Relaxed structures: amorphous Si86B7Zn7 oxide

A learned potential made each cell by melting and quenching, and DFT then relaxed it at 0 K.

A cell of the glass, with its volume free (B2O66Si30Zn3), relaxed in r2SCAN+rVV10:
101
Lattice="11.1979 0 0 0 11.1979 0 0 0 11.1979" pbc="T T T"
O 1.479 8.604 0.007
O 8.754 5.448 0.168
O 10.643 10.337 0.2
Si 1.027 10.119 0.405
O 9.985 3.18 0.545
Si 7.194 5.343 0.671
O 1.994 2.2 1.029
O 6.652 6.651 1.351
Si 4.525 10.645 1.562
O 4.467 1.063 1.724
O 7.219 4.029 1.699
O 5.977 10.038 1.714
Zn 6.505 8.339 1.879
O 1.153 10.304 2.004
Zn 9.731 3.976 2.167
Si 1.336 2.348 2.469
O 0.86 3.892 2.699
O 0.068 1.361 2.756
O 4.843 3.35 2.801
O 3.526 10.143 2.81
O 9.79 10.225 2.776
Si 0.047 10.941 2.993
Si 4.139 1.915 3.054
Si 6.401 3.727 3.061
O 9.644 7.6 3.418
O 2.577 2.031 3.453
O 9.34 4.905 3.672
O 2.861 5.444 3.739
O 7.506 9.038 3.693
Si 9.13 9.085 3.718
O 7.05 2.511 3.946
O 6.425 5.089 3.877
Si 1.37 4.805 3.993
O 0.435 6.122 4.041
Si 10.034 6.229 4.23
O 4.807 1.191 4.335
Si 3.619 9.542 4.336
O 2.878 8.089 4.351
O 5.196 9.321 4.452
O 0.448 10.623 4.537
Si 3.293 6.599 4.817
Si 6.262 1.504 4.969
Si 6.644 9.718 4.951
O 7.027 0.09 5.052
O 4.869 6.629 5.164
O 9.339 9.561 5.248
O 1.246 3.869 5.283
Si 6.24 5.801 5.279
O 7.49 6.779 5.504
Si 10.714 10.21 5.807
O 3.19 10.314 5.751
O 9.77 6.438 5.857
O 2.542 6.08 6.16
O 5.999 2.171 6.413
B 8.576 6.879 6.351
O 6.725 9.116 6.427
Zn 0.011 3.594 6.549
O 6.228 4.782 6.518
O 0.155 8.946 6.587
O 10.39 0.3 6.693
O 3.867 3.697 6.954
Si 5.493 3.503 7.183
O 9.809 2.787 7.31
Si 2.929 4.995 7.291
O 3.694 8.381 7.409
Si 3.222 9.939 7.353
O 8.399 7.479 7.572
Si 9.666 1.282 7.794
Si 7.056 8.397 7.824
O 8.116 0.774 8.024
O 1.495 4.615 8.007
Si 0.529 9.082 8.146
O 1.779 10.13 8.088
O 3.871 5.819 8.312
O 5.884 7.458 8.446
O 4.193 10.772 8.364
Si 4.277 7.36 8.536
O 5.96 3.434 8.712
O 1.056 7.694 8.787
O 7.204 9.588 8.868
O 10.446 9.633 8.966
O 10.437 0.998 9.227
Si 7.395 11.148 9.239
Si 1.008 4.535 9.59
O 10.595 4.629 9.599
O 8.142 3.53 9.701
B 6.816 3.933 9.656
O 6.029 0.585 9.8
Si 4.452 0.207 9.856
O 3.513 7.702 9.938
O 3.593 1.581 10.039
O 1.451 3.021 9.958
Si 10.016 10.825 10.015
Si 1.915 7.427 10.15
O 1.624 5.822 10.431
O 8.474 11.03 10.431
Si 9.396 4.131 10.587
O 6.328 4.836 10.571
O 1.586 0.182 10.715
Si 2.12 1.74 10.697
O 4.1 10.446 11.158

A cell of the glass, with its volume free (B2O65Si30Zn2), relaxed in r2SCAN+rVV10:
99
Lattice="11.0385 0 0 0 11.0385 0 0 0 11.0385" pbc="T T T"
O 10.965 7.843 0.081
O 9.393 3.174 0.172
O 3.142 3.789 0.257
Si 3.458 7.721 0.299
Si 6.211 8.807 0.314
O 4.968 1.825 0.443
Si 6.08 2.997 0.352
O 5.86 10.399 0.373
Si 10.888 9.429 0.469
O 9.256 9.635 0.473
O 1.418 2.128 0.775
O 5.513 4.457 0.799
Si 3.987 5.012 0.802
O 3.277 10.866 0.846
O 4.915 8.064 0.885
Si 4.808 0.364 1.101
O 7.259 2.561 1.396
O 7.349 8.527 1.396
B 8.589 9.011 1.527
Si 8.859 2.672 1.591
O 2.427 7.719 1.566
O 0.27 10.151 1.883
O 9.569 1.267 2.017
O 3.491 5.456 2.282
Si 1.689 2.447 2.364
O 9.272 3.858 2.621
O 5.045 0.563 2.701
O 9.157 8.813 2.741
Si 10.705 0.35 2.757
O 0.945 3.856 2.753
O 3.222 2.46 2.879
Si 2.886 6.848 2.875
O 0.906 1.297 3.215
Si 10.585 4.218 3.482
O 4.107 7.597 3.596
Si 4.245 1.523 3.75
O 10.446 5.71 4.04
O 1.711 6.717 3.955
O 10.093 10.798 4.136
Si 9.528 9.274 4.235
O 3.349 0.599 4.688
O 5.23 2.423 4.678
O 10.685 8.269 4.689
O 10.457 3.211 4.785
Si 0.332 6.82 4.795
O 7.824 2.693 4.989
Si 4.179 8.087 5.12
O 5.638 8.789 5.234
O 8.251 9.337 5.222
O 2.949 9.124 5.39
O 7.509 6.868 5.566
Si 6.357 3.007 5.667
Si 9.147 3.209 5.768
Si 7.085 8.42 5.845
Zn 0.784 1.944 5.92
O 6.237 4.613 5.924
Si 2.885 10.666 5.881
O 4.017 6.798 6.088
O 1.442 0.196 6.368
O 8.796 4.654 6.412
O 0.498 6.532 6.37
O 1.776 3.4 6.484
Si 7.436 5.558 6.517
O 9.752 2.127 6.818
O 4.007 10.713 7.061
O 6.497 2.396 7.156
O 6.934 8.605 7.449
Si 3.669 6.422 7.635
O 0.338 8.906 7.612
O 3.844 2.214 7.692
Si 2.733 3.413 7.749
Si 0.761 7.397 7.747
O 3.547 4.825 7.869
O 7.225 6.096 8.051
O 2.322 7.156 8.095
Zn 0.454 10.648 8.064
Si 4.119 0.736 8.264
Si 9.705 2.07 8.481
O 4.879 7.096 8.48
Si 6.442 7.478 8.514
Si 6.705 1.912 8.682
O 5.618 0.715 8.887
O 10.868 1.105 8.917
O 8.242 1.457 8.855
O 9.886 3.657 8.87
O 10.955 6.718 8.97
O 1.951 3.007 9.13
O 2.969 0.279 9.329
O 6.487 3.066 9.817
O 6.708 8.162 9.952
B 10.523 6.855 10.248
O 3.038 8.823 10.25
Si 10.097 4.327 10.337
O 0.903 10.214 10.522
Si 2.534 10.343 10.533
Si 1.762 3.288 10.685
O 9.631 5.86 10.659
O 0.614 4.41 10.786
O 3.625 6.21 10.794

A cell of the glass, with its volume free (B4O66Si29Zn2), relaxed in r2SCAN+rVV10:
101
Lattice="11.6271 0 0 0 11.6271 0 0 0 11.6271" pbc="T T T"
O 10.283 8.148 0.032
O 11.39 2.8 0.072
Si 7.768 4.95 0.13
O 8.407 10.946 0.384
O 1.93 4.774 0.505
O 0.896 8.973 0.456
Si 7.698 9.539 0.745
Si 9.944 11.393 0.778
Si 2.403 9.15 0.911
Si 11.123 8.825 1.229
O 5.384 7.165 1.29
O 6.196 9.61 1.305
O 9.801 1.195 1.485
Si 11.075 2.241 1.523
O 2.878 7.775 1.642
O 7.642 4.948 1.744
O 10.668 10.305 1.71
O 8.581 8.883 1.956
Si 2.296 4.71 2.079
O 2.526 10.303 2.062
O 0.661 1.328 2.22
Si 5.644 8.405 2.293
O 3.902 4.579 2.356
O 10.555 3.429 2.497
O 11.28 7.969 2.591
O 1.655 3.486 2.845
O 1.727 5.968 2.978
B 7.385 4.634 3.055
Si 2.711 7.231 3.17
O 4.603 9.242 3.192
Si 1.705 1.95 3.294
O 3.279 1.485 3.362
O 6.742 7.86 3.378
O 10.198 5.833 3.537
Si 8.034 8.828 3.481
Si 3.123 9.811 3.502
O 6.168 4.865 3.635
Si 9.975 4.248 3.736
Si 4.599 5.124 3.732
O 4.129 6.692 3.777
O 7.454 10.305 3.832
O 8.36 4.087 3.851
Si 10.569 7.343 3.894
B 3.99 0.502 3.997
O 5.37 0.481 4.092
O 2.27 8.531 4.056
O 9.24 8.201 4.339
O 3.252 11.059 4.495
O 1.094 1.924 4.8
Si 6.471 11.137 4.823
O 10.74 3.76 5.08
O 4.005 4.486 5.11
O 11.534 7.371 5.202
Si 0.435 3.088 5.724
O 7.528 0.18 5.911
O 1.533 4.249 6.047
O 5.791 10.199 6.015
Si 3.09 4.532 6.447
Si 11.29 7.449 6.783
O 11.583 2.385 7.091
O 10.365 8.711 7.14
Si 6.943 10.768 7.075
O 3.147 5.972 7.217
O 10.453 6.048 7.185
O 3.621 3.389 7.462
O 7.851 9.487 7.514
O 0.996 7.412 7.652
B 0.52 1.656 8.1
B 10.349 5.203 8.143
Si 9.249 9.117 8.246
O 6.485 0.054 8.298
Si 2.335 6.821 8.348
O 11.442 0.624 8.622
O 1.743 1.931 8.6
Si 3.212 2.547 8.794
O 3.165 8.097 8.888
O 4.243 1.333 8.966
O 10.248 4.367 9.035
O 9.631 10.445 9.046
O 9.228 7.793 9.219
O 4.61 10.336 9.318
Si 5.306 0.187 9.422
Si 10.246 0.203 9.596
O 1.873 5.806 9.557
O 9.186 1.416 9.786
Si 4.095 8.943 9.923
O 3.166 3.549 10.079
O 5.298 7.944 10.358
Zn 9.985 3.137 10.524
Si 2.694 4.966 10.706
O 5.997 0.617 10.793
Zn 7.513 1.646 10.755
Si 9.058 7.55 10.823
O 6.436 5.583 11.093
O 3.929 5.902 11.082
O 10.834 11.46 11.062
O 8.11 3.474 11.194
O 8.931 5.993 11.245
O 7.76 8.457 11.179
O 3.295 9.389 11.251
Si 5.29 6.677 11.373

A cell of the glass, with its volume free (B2O66Si30Zn3), relaxed in r2SCAN+rVV10:
101
Lattice="11.322 0 0 0 11.322 0 0 0 11.322" pbc="T T T"
Si 2.64 0.533 0.049
O 3.906 1.553 0.121
Si 5.508 1.316 0.354
Si 7.961 5.722 0.431
Si 9.718 10.401 0.48
O 2.498 8.194 0.621
O 6.263 2.69 0.718
Si 1.959 6.646 0.7
O 9.457 5.891 0.997
O 11.057 10.657 1.314
O 3.09 5.71 1.372
O 8.444 10.702 1.397
O 5.828 0.197 1.495
O 6.925 5.145 1.528
O 6.518 8.964 1.544
O 2.251 0.145 1.561
O 0.6 6.546 1.555
Si 6.304 3.722 1.944
Si 6.961 10.465 1.986
Si 0.779 0.185 2.199
Si 10.572 5.856 2.187
O 0.39 1.764 2.358
O 4.751 3.907 2.374
O 10.959 4.304 2.59
Si 3.42 4.774 2.637
O 2.188 3.764 2.914
Si 0.674 3.187 3.12
O 7.241 3.116 3.153
O 9.953 6.65 3.412
O 7.106 10.579 3.572
O 0.878 10.666 3.563
O 3.772 5.764 3.898
O 9.711 10.213 4.269
O 5.448 1.908 4.436
Si 6.574 3.083 4.627
O 0.514 2.811 4.705
Si 8.157 10.192 4.749
O 2.695 1.404 4.788
O 5.951 4.563 4.788
Si 11.231 10.414 4.828
Zn 10.612 7.488 4.85
Si 4.933 5.767 5.027
O 5.786 7.123 5.023
O 7.704 8.605 5.101
O 1.222 6.502 5.198
O 3.227 9.52 5.243
Zn 2.075 8.161 5.323
B 6.367 8.317 5.275
Si 4.194 1.517 5.384
O 0.252 8.995 5.527
Si 1.257 1.649 5.572
B 4.372 10.008 5.629
O 0.255 0.381 5.755
O 5.596 9.358 5.752
O 8.028 11.232 5.931
O 4.562 0.046 5.973
O 7.476 2.983 5.992
O 4.317 2.685 6.486
O 4.254 5.431 6.467
Si 0.811 5.974 6.655
O 10.529 6.416 6.786
Zn 6.467 11.046 6.829
O 0.968 4.42 6.931
O 1.723 2.049 7.07
O 8.135 5.367 7.235
Si 4.482 4.058 7.326
Si 7.497 3.85 7.39
O 1.713 6.725 7.759
Si 1.768 3.424 7.919
O 5.973 4.039 7.94
Si 9.409 6.082 7.954
O 3.236 3.98 8.345
O 5.648 10.472 8.371
O 8.407 3.097 8.505
O 10.745 1.153 8.625
O 10.051 9.882 8.575
O 8.044 0.194 8.698
O 9.063 7.448 8.766
Si 9.615 0.053 9.025
O 10.096 5.024 8.976
O 1.01 3.211 9.293
Si 1.632 7.27 9.267
O 2.826 8.345 9.345
O 0.197 7.939 9.473
Si 10.046 8.544 9.492
Si 6.707 10.902 9.458
Si 9.225 3.843 9.718
Si 0.132 1.989 9.861
O 6.182 0.824 10.322
O 7.144 9.634 10.398
O 10.203 2.839 10.54
O 1.789 6.176 10.46
O 9.721 0.189 10.641
O 8.096 4.597 10.589
O 1.255 1.11 10.681
O 3.21 10.492 10.705
Si 3.397 8.892 10.758
O 4.915 8.368 10.896
O 9.725 8.943 11.047
O 7.284 7.081 11.171
Si 6.468 8.467 11.316

A cell of the glass, with its volume free (B2O65Si30Zn2), relaxed in r2SCAN+rVV10:
99
Lattice="11.1995 0 0 0 11.1995 0 0 0 11.1995" pbc="T T T"
O 0.856 9.068 0.016
O 9.895 10.455 0.071
O 0.722 6.114 0.156
O 5.438 4.413 0.335
Si 5.295 6.041 0.294
Zn 4.332 2.672 0.396
Si 10.566 9.116 0.637
O 6.748 6.714 0.655
O 8.241 1.063 1.034
O 3.214 9.168 1.022
O 6.065 10.649 0.959
O 2.755 2.814 1.334
O 4.313 6.752 1.387
O 8.115 8.83 1.595
Si 0.753 6.038 1.77
Si 7.168 7.512 2
Si 3.335 7.908 2.045
Si 6.893 9.878 2.101
O 1.974 7.024 2.227
O 0.819 4.525 2.343
O 10.796 9.166 2.258
O 10.596 6.635 2.488
Si 8.207 1.12 2.624
B 3.255 2.828 2.576
O 6.052 8.582 2.631
O 4.619 2.398 2.667
O 7.354 2.466 2.866
O 9.738 1.056 3.099
O 7.527 6.448 3.163
O 7.418 10.983 3.162
Si 10.673 7.995 3.382
O 3.689 8.697 3.425
Si 5.923 2.859 3.517
O 5.856 4.458 3.58
O 2.588 3.22 3.722
Si 1.077 3.854 3.807
O 0.096 2.671 4.319
Si 6.603 5.695 4.28
O 9.402 8.343 4.318
O 0.692 7.746 4.444
Si 10.394 1.36 4.546
O 5.501 6.709 4.839
Si 3.821 9.614 4.767
O 5.929 2.115 4.919
O 0.821 5.049 4.884
O 2.984 6.341 4.945
O 2.358 10.272 4.917
O 4.943 10.817 4.992
O 0.005 0.087 5.152
Si 1.409 6.511 5.241
O 9.08 1.533 5.5
O 7.407 5.146 5.568
Si 4.222 6.948 5.771
Si 5.566 0.882 5.864
O 4.071 8.541 5.949
Si 9.024 8.579 5.879
Si 1.278 10.75 6.007
O 8.705 10.126 6.107
O 7.813 7.587 6.261
Si 8.529 0.451 6.595
O 6.912 0.586 6.743
O 1.881 0.867 6.747
O 1.294 6.922 6.798
O 4.481 1.57 6.869
Si 7.794 6.068 6.856
O 10.15 8.092 6.901
O 0.977 9.59 7.128
O 4.321 6.325 7.271
O 9.146 5.391 7.399
Si 0.426 8.086 7.514
Si 3.254 0.863 7.604
O 3.706 10.499 7.678
O 9.499 0.728 7.879
O 6.746 6.167 8.096
O 10.434 3.252 8.34
Si 5.314 6.817 8.466
O 5.33 8.444 8.456
Si 9.375 4.463 8.723
Si 10.377 1.716 8.842
Si 4.296 9.6 8.879
O 2.929 1.493 9.067
O 0.333 7.598 9.053
O 0.61 1.054 9.21
O 8.019 3.807 9.232
B 1.855 0.888 9.724
O 3.002 8.996 9.652
O 10.026 5.485 9.792
O 5.038 10.662 9.823
O 4.872 6.376 9.956
O 7.607 11.152 10.06
O 9.625 1.7 10.266
Si 10.864 6.758 10.285
Zn 6.788 3.491 10.487
Si 6.133 0.194 10.712
O 2.163 0.058 10.771
O 5.8 1.792 10.796
Si 8.899 0.442 10.92
Si 2.311 9.644 10.976
O 9.922 7.787 11.14

A cell of the glass, with its volume free (B2O66Si30Zn3), relaxed in r2SCAN+rVV10:
101
Lattice="11.3469 0 0 0 11.3469 0 0 0 11.3469" pbc="T T T"
Si 3.281 2.534 0.131
O 6.786 10.11 0.117
O 9.915 1.845 0.183
O 6.713 5.403 0.312
O 2.646 7.72 0.334
Si 10.471 8.48 0.509
O 3.506 1.037 0.647
Si 4.061 7.003 0.605
O 10.157 4.425 0.708
O 7.785 3.123 0.846
O 5.235 8.076 0.913
O 2.181 10.182 0.877
Si 11.328 5.525 0.961
Si 9.399 3.054 1.09
O 10.599 6.991 1.117
Si 5.918 9.478 1.344
O 2.98 3.522 1.388
Si 6.905 4.324 1.49
Si 3.251 11.149 1.622
O 10.64 9.592 1.66
O 4.697 10.433 1.83
O 3.893 6 1.86
O 5.483 3.87 2.088
Si 3.974 4.439 2.294
O 0.824 5.323 2.317
O 7.015 9.236 2.493
O 9.604 2.908 2.708
O 7.797 4.852 2.755
O 2.602 0.336 3.004
Si 10.859 9.62 3.272
Zn 0.754 6.784 3.362
Si 8.78 3.924 3.674
O 0.096 11.085 3.691
O 0.514 8.49 3.802
O 9.369 9.407 3.849
O 3.689 4.383 3.88
Si 7.777 9.419 3.895
Si 1.529 0.254 4.223
O 9.762 4.938 4.495
O 7.345 10.824 4.558
O 7.997 3.044 4.759
O 7.29 8.191 4.812
O 1.396 1.648 5.037
O 4.745 10.571 4.975
O 3.476 8.28 5.343
O 2.106 10.527 5.285
O 5.955 1.505 5.389
Si 4.182 4.313 5.422
Si 6.137 11.244 5.519
B 9.406 5.606 5.628
O 5.744 4.024 5.667
Si 3.495 9.866 5.688
Si 6.802 2.816 5.806
O 1.527 6.504 5.786
O 8.129 5.995 5.908
O 3.27 3.179 6.114
O 0.775 3.956 6.102
O 3.976 5.765 6.117
Si 1.748 2.658 6.249
Si 7.711 7.567 6.228
Si 3.018 7.031 6.259
O 10.413 5.905 6.527
Si 0.625 5.449 6.66
O 8.958 8.234 6.987
O 6.316 10.881 7.074
O 6.385 7.728 7.166
O 7.47 2.659 7.271
O 3.606 10.104 7.333
O 1.538 2.026 7.728
O 2.984 7.596 7.783
Zn 5.044 0.541 7.903
O 1.039 5.634 8.209
Zn 9.585 7.155 8.285
O 4.46 2.162 8.419
B 7.801 2.199 8.525
Si 3.501 8.95 8.5
Si 6.423 8.216 8.71
O 9.084 1.903 8.857
O 4.967 8.777 9.135
O 7.529 9.314 9.109
Si 0.972 2.256 9.237
O 5.89 4.47 9.184
O 0.007 3.562 9.296
Si 5.431 2.92 9.442
O 6.831 2.056 9.491
Si 0.14 5.169 9.516
O 10.096 5.965 9.503
O 0.036 0.971 9.609
O 6.802 6.897 9.569
O 2.543 9.475 9.668
Si 9.83 1.117 10.081
Si 5.975 5.692 10.246
O 2.131 2.5 10.343
O 9.053 11.079 10.312
Si 8.091 9.816 10.536
O 4.466 6.177 10.614
O 0.362 8.75 10.829
O 4.706 3.01 10.881
O 0.881 5.467 10.937
O 9.038 8.635 11.128
Si 1.925 9.048 11.106
